Relaxed structures from a DFT study of interstitial H near the interface of SiO2 on 4H-SiC(1-100)

They can include metastable forms and reference structures, such as a clean host or a free molecule. Learned potentials proposed many of the starting structures, and made any amorphous part.

A periodic cell (C80H5O69Si112, charge +1), relaxed in HSE06:
266
Lattice="12.3112 0 0 0 10.0772 0 -0.1149 0.7693 25.09" pbc="T T T"
Si 7.628 5.167 0.197
Si 4.532 5.279 0.183
C 7.769 7.072 0.208
C 4.612 7.192 0.165
H 3.041 10.027 0.186
Si 1.484 5.292 0.325
C 1.495 7.182 0.252
Si 10.752 5.144 0.366
C 10.746 7.036 0.378
Si 6.101 2.691 1.149
Si 3.031 2.784 1.13
C 9.155 4.54 1.142
C 6.079 4.576 1.062
Si 3.062 7.761 1.138
Si 6.171 7.77 1.062
Si 12.3 2.648 1.17
Si 9.189 2.696 1.24
C -0.006 4.534 1.186
C 3.039 4.677 1.194
Si 9.218 7.756 1.209
Si 12.285 7.758 1.192
C 3.048 9.629 1.21
C 12.239 9.637 1.209
C 6.173 9.653 1.175
C 9.197 9.652 1.197
Si 1.504 0.193 2.05
Si 4.598 0.202 2.03
C 1.534 2.086 2.04
C 4.555 2.101 2.013
Si 7.669 0.189 2.1
Si 10.727 0.185 2.106
C 7.637 2.085 2.079
C 10.748 2.079 2.083
Si 6.114 5.216 2.879
Si 9.183 5.211 2.922
C 3.058 7.137 2.928
C 6.153 7.116 2.862
Si 12.286 5.2 2.954
Si 3.049 5.251 2.953
C 9.211 7.107 2.96
C 12.289 7.1 2.952
Si 1.517 2.706 3.818
Si 4.574 2.709 3.8
Si 7.654 2.706 3.833
Si 10.745 2.703 3.838
C 1.515 4.595 3.848
C 4.589 4.6 3.811
C 7.647 4.593 3.808
C 10.73 4.59 3.822
Si 1.517 7.746 3.826
Si 7.667 7.735 3.816
Si 10.751 7.731 3.84
Si 4.608 7.752 3.785
C 1.503 9.634 3.83
C 4.599 9.64 3.812
C 7.671 9.622 3.857
C 10.739 9.619 3.863
Si 3.051 0.184 4.698
Si 6.127 0.186 4.709
Si 9.207 0.181 4.736
Si 12.283 0.184 4.723
C 3.047 2.079 4.703
C 6.114 2.079 4.695
C 9.203 2.078 4.722
C 12.285 2.081 4.715
Si 1.506 5.226 5.614
Si 4.59 5.227 5.581
Si 7.66 5.226 5.584
Si 10.737 5.225 5.594
C 1.513 7.12 5.613
C 4.6 7.123 5.576
C 7.669 7.117 5.597
C 10.747 7.114 5.615
Si 3.043 2.705 6.466
Si 6.124 2.704 6.456
Si 9.209 2.705 6.488
Si 12.276 2.706 6.48
C 3.053 4.595 6.495
C 6.121 4.591 6.466
C 9.205 4.594 6.483
C 12.268 4.595 6.498
Si 3.061 7.742 6.477
Si 6.134 7.745 6.472
Si 9.209 7.743 6.49
Si 12.28 7.742 6.498
C -0.03 9.63 6.501
C 3.047 9.63 6.481
C 6.131 9.632 6.485
C 9.214 9.631 6.509
C 4.586 2.077 7.328
Si 4.588 10.259 7.349
C 1.497 2.079 7.358
C 7.664 2.079 7.351
C 10.751 2.087 7.397
Si 1.507 10.261 7.368
Si 7.672 10.263 7.367
Si 10.752 10.265 7.393
Si 6.124 5.225 8.225
C 6.143 7.117 8.248
Si 3.054 5.224 8.271
Si 9.207 5.229 8.254
Si 12.258 5.226 8.272
C 3.062 7.117 8.269
C 9.212 7.121 8.273
C 12.271 7.118 8.288
Si 1.485 2.698 9.116
Si 4.593 2.706 9.069
Si 7.665 2.708 9.109
C 1.488 4.586 9.143
C 7.655 4.595 9.094
Si 1.512 7.743 9.137
Si 4.62 7.732 9.138
Si 7.675 7.749 9.146
C 4.594 9.616 9.122
C 7.681 9.633 9.143
Si 10.746 2.713 9.175
C 4.608 4.595 9.162
C 10.725 4.605 9.208
Si 10.732 7.748 9.183
C 1.5 9.63 9.154
C 10.758 9.637 9.179
C 3.049 2.046 9.916
C 6.108 2.068 9.947
C 9.194 2.079 10.017
Si 3.058 10.225 9.998
Si 6.13 10.261 9.982
Si 9.216 10.274 10.04
C -0.014 2.094 10.104
Si -0.023 10.265 10.079
Si 7.65 5.237 10.833
Si 1.477 5.239 10.893
C 1.516 7.127 10.916
C 4.66 7.116 10.938
C 7.68 7.134 10.934
Si 4.658 5.224 10.958
Si 10.705 5.259 11.003
C 10.714 7.152 11.005
Si 3.046 2.71 11.595
Si 6.087 2.681 11.683
C 3.037 4.589 11.724
Si 9.204 2.686 11.782
C 6.206 4.55 11.846
C 9.116 4.564 11.779
Si 3.097 7.701 11.756
Si -0.02 7.758 11.805
Si 6.179 7.804 11.829
C 3.069 9.576 11.793
C 6.139 9.679 11.753
C 9.22 9.698 11.833
Si -0.045 2.753 11.893
C -0.054 4.644 11.911
Si 9.17 7.821 11.873
C -0.014 9.627 11.891
C 1.603 2.061 12.631
C 4.521 2.086 12.576
C 7.599 2.123 12.629
Si 4.599 10.261 12.64
C 10.731 2.086 12.709
Si 1.569 10.212 12.697
Si 7.649 10.332 12.663
Si 10.755 10.288 12.79
O 8.698 4.938 13.136
O 3.203 6.931 13.23
O 0.006 7.082 13.31
Si 2.995 5.342 13.402
Si 7.157 4.452 13.509
O 6.382 7.509 13.458
O 8.966 7.57 13.503
Si 0.059 5.488 13.592
H 10.658 2.479 13.732
O 7.293 2.836 13.862
O 2.109 2.561 13.975
Si 3.932 2.801 14.115
O 1.556 5.067 14.145
H 4.633 9.838 14.054
H 1.682 3.433 14.209
O 7.604 9.732 14.178
O 1.745 9.768 14.24
O 4.003 4.419 14.3
Si 7.654 8.106 14.334
O 10.82 9.832 14.361
O 6.613 5.111 14.843
O 11.402 5.086 14.809
O 4.225 2.093 15.489
O 2.793 7.759 15.744
Si 1.766 9.02 15.68
O 7.654 7.835 15.925
O 0.239 8.543 15.948
Si 11.181 9.422 15.893
Si 11.336 4.69 16.384
Si 6.112 5.182 16.377
O 5.075 6.426 16.445
O 11.027 3.104 16.451
O 9.956 8.682 16.603
O 11.514 0.633 16.784
Si 3.992 7.544 16.836
O 2.292 10.114 16.761
Si 4.204 2.85 16.941
O 5.475 3.811 16.957
O 2.936 3.841 17.069
O 0.461 4.931 17.128
O 10.132 5.46 17.1
O 4.629 9.041 17.086
O 7.439 5.274 17.232
Si 8.505 8.363 17.244
Si 11.688 2.04 17.479
O 0.928 2.429 17.709
Si 3.599 10.152 17.734
O 4.187 1.577 17.931
Si 1.529 3.926 17.852
Si 8.796 5.538 18.017
O 7.78 9.646 17.967
O 3.261 7.121 18.218
O 8.669 7.145 18.333
O 11.028 2.148 18.933
O 8.868 4.369 19.147
O 3.204 9.603 19.199
O 1.821 4.331 19.378
Si 8.012 10.21 19.51
Si 3.34 8.022 19.569
O 9.581 9.792 19.638
O 7.883 1.793 19.787
O 4.817 7.772 20.151
Si 8.546 3.257 20.323
O 11.697 8.177 20.363
Si 11.273 2.175 20.538
O 2.08 7.627 20.463
O 7.001 9.321 20.468
Si 10.667 9.384 20.761
Si 1.209 4.348 20.881
O 0.195 3.098 21.004
O 0.402 5.75 21.049
O 11.523 0.659 21.051
O 9.899 2.811 21.093
Si 0.613 7.358 21.077
Si 6.106 8.074 21.077
O 6.931 6.686 21.253
O 7.774 4.193 21.435
O 2.433 4.151 21.953
O 9.679 8.977 21.962
Si 7.794 5.654 22.174
O 9.233 6.431 22.362
O 5.481 8.357 22.531
O 0.632 7.899 22.584
Si 9.373 7.891 23.084
O 2.936 8.977 23.137
Si 2.743 4.51 23.503
Si 4.474 8.937 23.628
O 7.312 5.471 23.723
Si 1.408 8.795 23.661
O 0.762 10.302 23.702
O 4.091 5.42 23.766
O 4.97 10.497 23.758
O 7.65 0.9 23.881
O 10.493 0.87 23.914
O 1.458 5.421 23.919
O 8.002 8.238 23.926
H 10.688 5.497 24.046
O 10.646 8.114 24.065
Si 11.982 1.036 24.582
Si 6.176 1.119 24.572
Si 9.071 1.207 24.621
O 2.859 3.265 24.576
O -0.092 2.652 24.784
O 5.963 2.725 24.764
O 9.083 2.826 24.832

A periodic cell (C80H5O69Si112, charge +1), relaxed in HSE06:
266
Lattice="12.3112 0 0 0 10.0772 0 -0.1149 0.7693 25.09" pbc="T T T"
Si 7.631 5.175 0.196
Si 4.532 5.291 0.181
C 7.769 7.08 0.204
C 4.608 7.204 0.174
H 3.042 10.038 0.184
Si 1.487 5.304 0.322
C 1.498 7.193 0.255
Si 10.755 5.157 0.363
C 10.747 7.049 0.378
Si 6.102 2.703 1.141
Si 3.034 2.797 1.127
C 6.079 4.589 1.059
C 9.159 4.553 1.139
Si 3.062 7.774 1.142
Si 6.172 7.782 1.06
Si 9.191 2.708 1.231
Si 12.302 2.66 1.161
C -0.003 4.547 1.181
C 3.041 4.689 1.192
Si 9.219 7.769 1.205
Si 12.287 7.772 1.19
C 3.05 9.642 1.209
C 6.173 9.666 1.171
C 9.198 9.665 1.191
C 12.242 9.65 1.204
Si 1.505 0.208 2.045
Si 4.6 0.216 2.026
C 1.535 2.1 2.034
C 4.557 2.115 2.008
Si 7.67 0.203 2.094
Si 10.729 0.199 2.099
C 7.638 2.099 2.07
C 10.749 2.093 2.074
Si 6.115 5.233 2.873
Si 9.185 5.227 2.915
Si 12.289 5.216 2.947
Si 3.051 5.267 2.949
C 6.155 7.132 2.86
C 3.059 7.153 2.93
C 9.213 7.123 2.957
C 12.291 7.116 2.95
Si 1.518 2.723 3.809
Si 4.577 2.726 3.792
Si 7.655 2.723 3.822
Si 10.746 2.72 3.826
C 1.517 4.612 3.842
C 4.591 4.617 3.805
C 7.648 4.611 3.8
C 10.732 4.607 3.814
Si 10.754 7.749 3.835
Si 1.518 7.764 3.824
Si 4.61 7.769 3.783
Si 7.669 7.752 3.811
C 1.505 9.651 3.827
C 4.601 9.657 3.811
C 7.674 9.64 3.853
C 10.742 9.637 3.858
Si 3.053 0.202 4.695
Si 6.129 0.205 4.706
Si 9.21 0.2 4.73
Si 12.286 0.203 4.718
C 3.049 2.097 4.693
C 6.116 2.098 4.688
C 9.203 2.097 4.707
C 12.286 2.099 4.702
Si 1.508 5.247 5.606
Si 4.593 5.248 5.573
Si 7.661 5.247 5.573
Si 10.738 5.246 5.583
C 1.515 7.14 5.611
C 4.603 7.143 5.575
C 7.671 7.138 5.592
C 10.752 7.136 5.611
Si 6.127 2.724 6.446
Si 3.046 2.727 6.451
Si 9.206 2.727 6.468
Si 12.275 2.729 6.462
C 3.056 4.617 6.486
C 6.123 4.612 6.456
C 9.204 4.617 6.468
C 12.269 4.618 6.488
Si -0.026 7.764 6.497
Si 3.062 7.763 6.476
Si 6.137 7.766 6.468
Si 9.213 7.766 6.482
C -0.025 9.652 6.5
C 3.05 9.651 6.481
C 6.135 9.653 6.485
C 9.222 9.653 6.506
C 1.498 2.1 7.335
C 4.587 2.097 7.315
C 7.668 2.101 7.341
Si 4.59 10.279 7.349
C 10.746 2.11 7.371
Si 1.511 10.283 7.369
Si 7.68 10.285 7.362
Si 10.759 10.289 7.393
Si 6.127 5.249 8.214
Si 9.205 5.257 8.236
C 6.147 7.141 8.243
Si 3.058 5.25 8.26
Si 12.256 5.256 8.258
C -0.032 7.146 8.29
C 3.064 7.143 8.271
C 9.218 7.148 8.262
Si 1.483 2.73 9.078
Si 4.6 2.728 9.052
Si 7.667 2.732 9.098
Si 10.73 2.744 9.134
C 1.487 4.617 9.125
C 4.612 4.617 9.148
C 7.659 4.619 9.081
Si 4.624 7.759 9.135
Si 7.683 7.772 9.139
C 4.595 9.643 9.127
C 7.696 9.657 9.14
C 10.718 4.636 9.188
Si 1.519 7.77 9.152
Si 10.736 7.781 9.175
C 1.508 9.657 9.164
C 10.776 9.668 9.189
C 3.034 2.069 9.895
C 6.113 2.088 9.931
C -0.031 2.127 10.041
C 9.2 2.105 10.007
Si 3.057 10.241 10.023
Si 6.143 10.283 9.972
Si 9.231 10.298 10.045
Si 0 10.294 10.106
Si 7.654 5.256 10.821
Si 1.476 5.278 10.874
Si 4.672 5.258 10.942
C 4.675 7.141 10.926
C 1.525 7.153 10.942
C 7.695 7.155 10.924
Si 10.693 5.308 10.978
C 10.719 7.198 10.989
Si 3.103 2.814 11.517
Si 6.085 2.693 11.671
C 3.048 4.635 11.68
C 6.17 9.695 11.738
Si 9.222 2.71 11.77
Si 12.214 2.84 11.751
C 6.208 4.561 11.822
C 9.118 4.589 11.775
Si 3.126 7.677 11.8
Si -0.02 7.787 11.827
Si 6.192 7.822 11.812
C 3.088 9.572 11.815
C 9.253 9.729 11.848
C 12.239 4.682 11.861
Si 9.179 7.85 11.873
C 0.05 9.681 11.952
O 1.55 2.43 12.314
C 4.493 2.085 12.511
C 7.617 2.136 12.619
Si 4.623 10.275 12.602
C 10.8 2.112 12.699
Si 7.67 10.347 12.666
Si 10.8 10.305 12.823
Si 1.667 10.04 12.931
O 8.678 4.963 13.126
O 3.295 6.849 13.242
O 12.2 7.071 13.304
Si 2.96 5.263 13.418
O 6.375 7.519 13.437
Si 7.135 4.454 13.484
O 8.961 7.589 13.5
C 1.894 1.762 13.609
Si 0.026 5.477 13.58
H 10.732 2.558 13.7
O 7.309 2.846 13.846
H 4.657 9.894 14.029
Si 3.659 2.538 14.075
O 1.509 5.124 14.098
O 1.783 9.082 14.207
O 7.605 9.74 14.177
H 1.125 2.038 14.335
O 3.795 4.171 14.292
Si 7.636 8.11 14.325
O 10.878 9.848 14.399
O 11.375 5.025 14.792
O 6.508 5.089 14.789
O 4.073 1.895 15.462
Si 1.715 8.656 15.754
O 7.588 7.807 15.907
Si 11.161 9.352 15.933
O 2.685 7.371 15.954
O 0.145 8.37 16.038
O 11.079 3.01 16.42
Si 11.377 4.603 16.364
Si 6.122 4.984 16.355
O 5.065 6.184 16.576
O 9.878 8.659 16.579
O 2.274 9.883 16.67
O 5.539 3.555 16.843
O 11.534 0.53 16.857
Si 4.207 2.666 16.891
Si 3.964 7.274 16.965
O 0.518 4.828 17.085
O 7.509 5.077 17.117
O 10.191 5.364 17.128
O 4.577 8.797 17.088
O 3.021 3.73 17.156
Si 8.443 8.302 17.232
Si 11.725 1.968 17.485
O 0.977 2.331 17.687
Si 3.565 9.961 17.671
O 4.188 1.371 17.864
Si 1.571 3.834 17.851
Si 8.807 5.436 17.97
O 7.739 9.572 17.997
O 8.61 7.04 18.268
O 3.311 6.9 18.393
O 11.072 2.152 18.936
O 8.853 4.314 19.146
O 3.119 9.467 19.141
O 1.779 4.268 19.383
Si 8.015 10.167 19.522
Si 3.336 7.936 19.64
O 9.59 9.753 19.617
O 7.885 1.75 19.795
O 4.822 7.806 20.224
Si 8.546 3.216 20.33
O 11.701 8.137 20.37
Si 11.285 2.146 20.546
O 7.03 9.297 20.517
O 2.09 7.574 20.562
Si 10.673 9.352 20.748
Si 1.198 4.315 20.893
O 11.533 10.7 21.034
O 9.901 2.766 21.094
O 0.194 3.061 21.056
O 0.383 5.713 21.071
Si 0.601 7.32 21.116
Si 6.126 8.064 21.127
O 6.932 6.662 21.271
O 7.791 4.167 21.446
O 2.437 4.146 21.955
O 9.681 8.964 21.952
Si 7.807 5.631 22.18
O 9.241 6.42 22.368
O 0.604 7.889 22.614
O 5.515 8.344 22.588
Si 9.376 7.887 23.082
O 2.937 8.97 23.133
Si 2.748 4.519 23.5
Si 4.472 8.942 23.639
O 7.323 5.458 23.73
Si 1.407 8.797 23.661
O 0.766 10.307 23.699
O 4.095 5.431 23.764
O 4.962 10.506 23.757
O 7.648 0.908 23.877
O 10.495 0.879 23.907
O 1.465 5.431 23.917
O 8.006 8.24 23.922
H 10.693 5.509 24.043
O 10.643 8.125 24.065
Si 11.985 1.046 24.575
Si 6.173 1.129 24.566
Si 9.072 1.218 24.613
O 2.864 3.275 24.576
O -0.088 2.662 24.777
O 5.961 2.736 24.757
O 9.083 2.837 24.824

A periodic cell (C80H5O69Si112, net moment 1 μB), relaxed in HSE06:
266
Lattice="12.3112 0 0 0 10.0772 0 -0.1149 0.7693 25.09" pbc="T T T"
Si 7.623 5.159 0.194
Si 4.525 5.272 0.188
C 7.765 7.064 0.206
C 4.605 7.184 0.166
H 3.03 10.017 0.187
Si 1.476 5.28 0.326
C 1.487 7.17 0.251
Si 10.744 5.134 0.37
C 10.741 7.026 0.383
Si 3.023 2.774 1.132
C 9.146 4.53 1.142
C 6.072 4.568 1.06
Si 3.054 7.751 1.141
Si 6.164 7.762 1.063
Si 12.291 2.635 1.171
Si 6.091 2.682 1.15
Si 9.179 2.685 1.241
C 12.297 4.522 1.186
C 3.031 4.667 1.195
Si 9.211 7.746 1.212
Si 12.278 7.747 1.199
C 3.038 9.618 1.21
C 6.163 9.645 1.174
C 9.186 9.642 1.198
C 12.23 9.625 1.211
Si 4.587 0.192 2.033
C 1.525 2.075 2.039
C 4.545 2.091 2.013
Si 1.495 0.182 2.054
Si 7.658 0.179 2.103
Si 10.718 0.174 2.11
C 7.625 2.075 2.077
C 10.738 2.068 2.082
Si 6.103 5.207 2.881
Si 9.171 5.2 2.925
C 3.046 7.127 2.927
C 6.142 7.106 2.86
Si 3.037 5.24 2.957
Si 12.276 5.188 2.957
C 9.199 7.096 2.96
C 12.279 7.088 2.955
Si 1.506 2.694 3.821
Si 4.561 2.699 3.803
Si 7.639 2.695 3.834
Si 10.733 2.691 3.841
C 1.504 4.584 3.848
C 4.577 4.589 3.81
C 7.633 4.583 3.807
C 10.718 4.579 3.821
Si 1.506 7.735 3.833
Si 4.596 7.741 3.789
Si 7.654 7.724 3.819
Si 10.739 7.719 3.845
C 1.492 9.623 3.83
C 4.586 9.629 3.812
C 7.657 9.612 3.855
C 10.727 9.609 3.863
Si 3.038 0.172 4.705
Si 6.112 0.175 4.714
Si 9.191 0.17 4.738
Si 12.271 0.172 4.728
C 3.035 2.068 4.704
C 6.099 2.069 4.696
C 9.186 2.067 4.713
C 12.274 2.069 4.712
Si 1.493 5.214 5.62
Si 4.575 5.216 5.586
Si 7.642 5.214 5.588
Si 10.722 5.212 5.599
C 1.499 7.108 5.613
C 4.585 7.112 5.575
C 7.652 7.106 5.594
C 10.732 7.103 5.615
Si 3.028 2.693 6.474
Si 6.104 2.692 6.463
Si 9.186 2.693 6.482
Si 12.263 2.693 6.484
C 3.039 4.584 6.496
C 6.104 4.58 6.466
C 9.186 4.582 6.479
C 12.254 4.583 6.497
Si 3.046 7.73 6.485
Si 6.117 7.734 6.477
Si 9.191 7.73 6.492
Si 12.266 7.73 6.504
C 3.033 9.618 6.482
C 6.114 9.62 6.484
C 9.195 9.618 6.505
C 12.267 9.618 6.5
C 4.568 2.066 7.335
C 7.643 2.067 7.349
C 1.486 2.067 7.361
C 10.724 2.073 7.371
Si 4.572 10.248 7.359
Si 1.493 10.25 7.378
Si 7.653 10.251 7.372
Si 10.733 10.252 7.391
Si 6.103 5.213 8.232
C 6.124 7.105 8.247
Si 3.037 5.21 8.281
Si 9.186 5.216 8.256
Si 12.244 5.211 8.278
C 3.047 7.104 8.27
C 9.191 7.108 8.268
C 12.256 7.105 8.286
Si 1.472 2.68 9.134
Si 4.566 2.693 9.091
Si 7.638 2.694 9.115
Si 10.713 2.7 9.147
C 1.471 4.572 9.144
C 7.636 4.582 9.092
Si 1.497 7.732 9.147
Si 4.603 7.721 9.149
C 4.575 9.605 9.125
C 7.659 9.62 9.144
C 4.592 4.583 9.165
C 10.703 4.592 9.197
Si 7.655 7.736 9.151
Si 10.713 7.732 9.181
C 1.486 9.619 9.157
C 10.736 9.619 9.168
C 3.039 2.047 9.953
C 6.086 2.056 9.957
C 9.171 2.066 10.001
C 12.24 2.079 10.042
Si 3.042 10.226 10.018
Si 6.107 10.25 9.994
Si 9.199 10.26 10.037
Si -0.047 10.252 10.076
Si 7.629 5.22 10.838
Si 1.467 5.216 10.906
C 1.503 7.108 10.916
C 4.649 7.099 10.941
C 7.663 7.119 10.935
Si 4.635 5.204 10.973
Si 10.691 5.239 11.003
C 10.694 7.128 10.991
Si 3.008 2.686 11.692
Si 6.051 2.662 11.706
C 3.022 4.573 11.733
Si 9.182 2.668 11.77
Si 12.227 2.721 11.842
C 9.099 4.549 11.775
Si -0.041 7.731 11.8
Si 3.084 7.69 11.766
Si 6.163 7.792 11.839
C 3.062 9.56 11.793
C 6.117 9.666 11.763
C 9.205 9.679 11.826
C 6.193 4.535 11.85
C 12.238 4.619 11.903
Si 9.16 7.805 11.863
C -0.043 9.588 11.875
C 1.48 1.954 12.399
C 4.514 2.087 12.64
C 7.588 2.106 12.613
C 10.701 2.062 12.685
Si 1.542 10.209 12.672
Si 4.573 10.267 12.664
Si 7.635 10.322 12.654
Si 10.75 10.266 12.781
O 8.683 4.938 13.13
O 3.2 6.92 13.227
O -0.024 7.051 13.298
Si 2.999 5.321 13.415
Si 7.147 4.431 13.514
O 6.394 7.497 13.47
O 8.976 7.563 13.497
Si 0.081 5.456 13.593
H 10.659 2.471 13.702
O 7.324 2.819 13.851
H 4.612 9.8 14.065
O 1.567 5.081 14.151
O 1.738 9.697 14.198
O 7.61 9.73 14.173
Si 4.02 2.82 14.261
O 4.075 4.473 14.278
Si 7.671 8.108 14.33
O 10.847 9.81 14.358
O 2.455 2.451 14.595
H 1.883 3.222 14.673
O 11.427 5.098 14.837
O 6.593 5.051 14.863
O 4.813 2.288 15.542
O 2.876 7.764 15.746
Si 1.831 9.018 15.654
O 7.71 7.857 15.926
Si 11.245 9.424 15.887
O 0.306 8.548 15.979
Si 11.466 4.709 16.409
Si 6.234 5.208 16.428
O 11.111 3.135 16.489
O 5.209 6.468 16.5
O 10.018 8.706 16.626
O 2.394 10.137 16.699
O 11.581 0.653 16.754
Si 4.074 7.552 16.837
Si 4.446 2.894 17.004
O 3.098 3.793 17.094
O 0.633 4.906 17.081
O 7.684 5.296 17.069
O 4.712 9.045 17.096
O 10.348 5.509 17.235
Si 8.56 8.379 17.242
O 5.62 3.957 17.265
Si 11.779 2.042 17.475
O 1.02 2.413 17.725
Si 3.678 10.173 17.699
Si 1.673 3.891 17.83
O 4.314 1.569 17.927
Si 8.93 5.565 18.013
O 7.822 9.653 17.975
O 3.318 7.13 18.212
O 8.726 7.164 18.341
O 11.101 2.117 18.927
O 8.898 4.391 19.145
O 3.233 9.628 19.159
O 1.91 4.314 19.368
Si 3.37 8.054 19.544
Si 8.043 10.222 19.512
O 9.612 9.814 19.655
O 7.913 1.807 19.784
O 4.838 7.811 20.158
Si 8.582 3.272 20.309
O 2.108 7.67 20.446
O 11.722 8.188 20.358
Si 11.318 2.176 20.529
O 7.034 9.336 20.482
Si 1.262 4.348 20.849
Si 10.697 9.394 20.77
O 0.237 3.107 20.988
O 0.457 5.755 21.002
O 11.551 0.667 21.076
O 9.941 2.825 21.07
Si 0.648 7.366 21.054
Si 6.127 8.092 21.082
O 6.943 6.696 21.256
O 7.803 4.197 21.429
O 2.46 4.152 21.952
O 9.707 8.973 21.966
Si 7.807 5.657 22.169
O 9.247 6.43 22.361
O 5.497 8.362 22.541
O 0.649 7.878 22.574
Si 9.389 7.889 23.085
O 2.935 8.97 23.14
Si 2.745 4.505 23.505
Si 4.473 8.93 23.629
O 7.319 5.468 23.717
Si 1.405 8.78 23.66
O 0.752 10.284 23.703
O 4.09 5.416 23.77
O 4.959 10.494 23.76
O 7.64 0.892 23.883
O 10.484 0.858 23.917
O 1.455 5.408 23.918
O 8.015 8.233 23.927
H 10.678 5.491 24.048
O 10.659 8.104 24.07
Si 11.974 1.022 24.585
Si 6.166 1.112 24.574
Si 9.062 1.197 24.625
O 2.858 3.257 24.576
O -0.099 2.638 24.784
O 5.954 2.719 24.762
O 9.073 2.817 24.832
